Relaxed structures from a DFT study of atomic H adsorbed on Rh(111) precovered with 15.9 Si per nm²

They can include metastable forms and reference structures, such as a clean host or a free molecule. Learned potentials proposed many of the starting structures, and made any amorphous part.

A slab (HRh100Si25), relaxed in rev-vdW-DF2 with the first 50 atoms held:
126
Lattice="13.4753 0 0 -6.7377 11.67 0 0 0 22.5" pbc="T T F"
Rh 0 1.556 6
Rh 2.695 1.556 6
Rh 5.39 1.556 6
Rh 8.085 1.556 6
Rh 10.78 1.556 6
Rh -1.347 3.89 6
Rh 1.348 3.89 6
Rh 4.043 3.89 6
Rh 6.738 3.89 6
Rh 9.433 3.89 6
Rh -2.695 6.224 6
Rh 0 6.224 6
Rh 2.695 6.224 6
Rh 5.39 6.224 6
Rh 8.085 6.224 6
Rh -4.043 8.558 6
Rh -1.347 8.558 6
Rh 1.348 8.558 6
Rh 4.043 8.558 6
Rh 6.738 8.558 6
Rh -5.39 10.892 6
Rh -2.695 10.892 6
Rh 0 10.892 6
Rh 2.695 10.892 6
Rh 5.39 10.892 6
Rh 1.348 0.778 8.2
Rh 4.043 0.778 8.2
Rh 6.738 0.778 8.2
Rh 9.433 0.778 8.2
Rh 12.128 0.778 8.2
Rh 0 3.112 8.2
Rh 2.695 3.112 8.2
Rh 5.39 3.112 8.2
Rh 8.085 3.112 8.2
Rh 10.78 3.112 8.2
Rh -1.347 5.446 8.2
Rh 1.348 5.446 8.2
Rh 4.043 5.446 8.2
Rh 6.738 5.446 8.2
Rh 9.433 5.446 8.2
Rh -2.695 7.78 8.2
Rh 0 7.78 8.2
Rh 2.695 7.78 8.2
Rh 5.39 7.78 8.2
Rh 8.085 7.78 8.2
Rh -4.043 10.114 8.2
Rh -1.347 10.114 8.2
Rh 1.348 10.114 8.2
Rh 4.043 10.114 8.2
Rh 6.738 10.114 8.2
Rh -0.004 0.004 10.36
Rh 2.69 0.003 10.364
Rh 5.383 0.004 10.36
Rh 1.342 2.337 10.364
Rh 4.038 2.337 10.364
Rh 6.734 2.337 10.364
Rh 9.427 2.335 10.365
Rh 12.121 2.337 10.365
Rh -0.006 4.673 10.365
Rh 2.69 4.669 10.36
Rh 5.385 4.673 10.364
Rh 8.08 4.671 10.365
Rh 10.775 4.671 10.366
Rh -1.351 7.006 10.365
Rh 1.344 7.012 10.375
Rh 4.035 7.011 10.374
Rh 6.731 7.006 10.364
Rh 9.427 7.005 10.365
Rh -2.699 9.338 10.364
Rh 0.001 9.338 10.373
Rh 2.689 9.339 10.382
Rh 5.379 9.338 10.373
Rh 8.079 9.338 10.364
Rh 1.347 11.668 10.373
Rh 4.033 11.668 10.375
Rh -0.003 1.562 12.64
Rh 2.69 1.559 12.646
Rh 5.382 1.562 12.639
Rh 8.074 1.566 12.642
Rh 10.779 1.566 12.643
Rh -1.354 3.894 12.639
Rh 1.341 3.89 12.64
Rh 4.039 3.889 12.639
Rh 6.734 3.894 12.639
Rh 9.427 3.895 12.64
Rh -2.702 6.227 12.64
Rh -0.009 6.22 12.643
Rh 2.691 6.212 12.615
Rh 5.389 6.219 12.642
Rh 8.082 6.226 12.639
Rh -4.048 8.559 12.639
Rh -1.362 8.563 12.642
Rh 6.742 8.561 12.642
Rh -5.391 10.896 12.639
Rh -2.704 10.896 12.639
Rh -0.018 10.903 12.616
Rh 5.398 10.902 12.616
Rh 1.329 8.553 12.716
Rh 4.052 8.553 12.709
Rh 2.69 10.909 12.716
Si 2.696 9.334 14.475
Si 0.017 0.014 14.566
Si 2.691 0.003 14.576
Si 5.365 0.015 14.566
Si 8.014 0.059 14.572
Si 10.842 0.056 14.573
Si 1.344 2.336 14.576
Si 4.038 2.337 14.576
Si 9.428 2.35 14.572
Si -1.342 2.351 14.577
Si 6.722 2.351 14.577
Si 2.692 4.646 14.565
Si -0.012 4.654 14.577
Si 5.394 4.655 14.578
Si 8.082 4.673 14.578
Si 10.773 4.672 14.578
Si 1.331 6.92 14.573
Si 4.056 6.921 14.572
Si -1.363 6.999 14.573
Si 6.745 6.998 14.574
Si 9.427 7.002 14.579
Si -5.376 9.339 14.578
Si -2.718 9.341 14.578
Si -0.088 9.368 14.572
Si 5.467 9.365 14.573
H 2.693 9.345 15.967

A slab (HRh100Si25), relaxed in rev-vdW-DF2 with the first 50 atoms held:
126
Lattice="13.4753 0 0 -6.7377 11.67 0 0 0 22.5" pbc="T T F"
Rh 0 1.556 6
Rh 2.695 1.556 6
Rh 5.39 1.556 6
Rh 8.085 1.556 6
Rh 10.78 1.556 6
Rh -1.347 3.89 6
Rh 1.348 3.89 6
Rh 4.043 3.89 6
Rh 6.738 3.89 6
Rh 9.433 3.89 6
Rh -2.695 6.224 6
Rh 0 6.224 6
Rh 2.695 6.224 6
Rh 5.39 6.224 6
Rh 8.085 6.224 6
Rh -4.043 8.558 6
Rh -1.347 8.558 6
Rh 1.348 8.558 6
Rh 4.043 8.558 6
Rh 6.738 8.558 6
Rh -5.39 10.892 6
Rh -2.695 10.892 6
Rh 0 10.892 6
Rh 2.695 10.892 6
Rh 5.39 10.892 6
Rh 1.348 0.778 8.2
Rh 4.043 0.778 8.2
Rh 6.738 0.778 8.2
Rh 9.433 0.778 8.2
Rh 12.128 0.778 8.2
Rh 0 3.112 8.2
Rh 2.695 3.112 8.2
Rh 5.39 3.112 8.2
Rh 8.085 3.112 8.2
Rh 10.78 3.112 8.2
Rh -1.347 5.446 8.2
Rh 1.348 5.446 8.2
Rh 4.043 5.446 8.2
Rh 6.738 5.446 8.2
Rh 9.433 5.446 8.2
Rh -2.695 7.78 8.2
Rh 0 7.78 8.2
Rh 2.695 7.78 8.2
Rh 5.39 7.78 8.2
Rh 8.085 7.78 8.2
Rh -4.043 10.114 8.2
Rh -1.347 10.114 8.2
Rh 1.348 10.114 8.2
Rh 4.043 10.114 8.2
Rh 6.738 10.114 8.2
Rh 0.005 0.009 10.37
Rh 2.691 0.003 10.368
Rh 5.384 0.003 10.368
Rh 8.07 0.009 10.37
Rh 10.775 0.04 10.364
Rh -1.35 2.34 10.372
Rh 1.343 2.338 10.368
Rh 4.038 2.337 10.368
Rh 6.732 2.338 10.368
Rh 9.425 2.34 10.372
Rh -0.005 4.671 10.367
Rh 2.689 4.67 10.368
Rh 5.386 4.67 10.368
Rh 8.08 4.671 10.367
Rh 10.775 4.672 10.368
Rh -1.354 7.004 10.368
Rh 1.341 7.001 10.372
Rh 4.037 6.993 10.37
Rh 6.734 7.001 10.372
Rh 9.429 7.004 10.368
Rh -5.391 9.339 10.372
Rh -2.7 9.338 10.367
Rh -0.009 9.339 10.372
Rh 2.658 9.321 10.364
Rh 5.416 9.321 10.364
H 4.038 10.116 11.377
Rh -0.003 1.56 12.65
Rh 2.691 1.559 12.647
Rh 5.384 1.559 12.647
Rh 8.078 1.561 12.649
Rh -1.352 3.894 12.647
Rh 1.342 3.893 12.644
Rh 4.037 3.892 12.647
Rh 6.733 3.893 12.644
Rh 9.426 3.894 12.646
Rh -2.7 6.227 12.648
Rh -0.006 6.226 12.647
Rh 2.69 6.224 12.65
Rh 5.385 6.224 12.649
Rh 8.081 6.225 12.646
Rh -4.046 8.561 12.646
Rh -1.354 8.561 12.646
Rh -5.393 10.896 12.649
Rh -2.7 10.895 12.644
Rh -0.008 10.896 12.649
Rh 10.775 1.567 12.66
Rh 4.038 8.543 12.699
Rh 1.336 8.557 12.66
Rh 6.739 8.557 12.66
Rh 2.674 10.904 12.698
Rh 5.401 10.903 12.699
Si 0.014 0.013 14.604
Si 2.695 0.003 14.577
Si 5.381 0.003 14.577
Si 8.063 0.013 14.604
Si 10.776 0.015 14.608
Si -1.348 2.341 14.582
Si 1.346 2.341 14.577
Si 4.038 2.337 14.579
Si 6.731 2.341 14.577
Si 9.424 2.342 14.582
Si -0.004 4.67 14.579
Si 2.688 4.666 14.577
Si 5.388 4.667 14.577
Si 8.08 4.67 14.579
Si 10.776 4.671 14.579
Si -1.352 7.005 14.579
Si 1.341 6.998 14.582
Si 4.039 6.983 14.604
Si 6.736 6.998 14.582
Si 9.429 7.004 14.579
Si -5.388 9.34 14.582
Si -2.7 9.339 14.579
Si -0.011 9.34 14.582
Si 2.68 9.332 14.608
Si 5.398 9.331 14.61
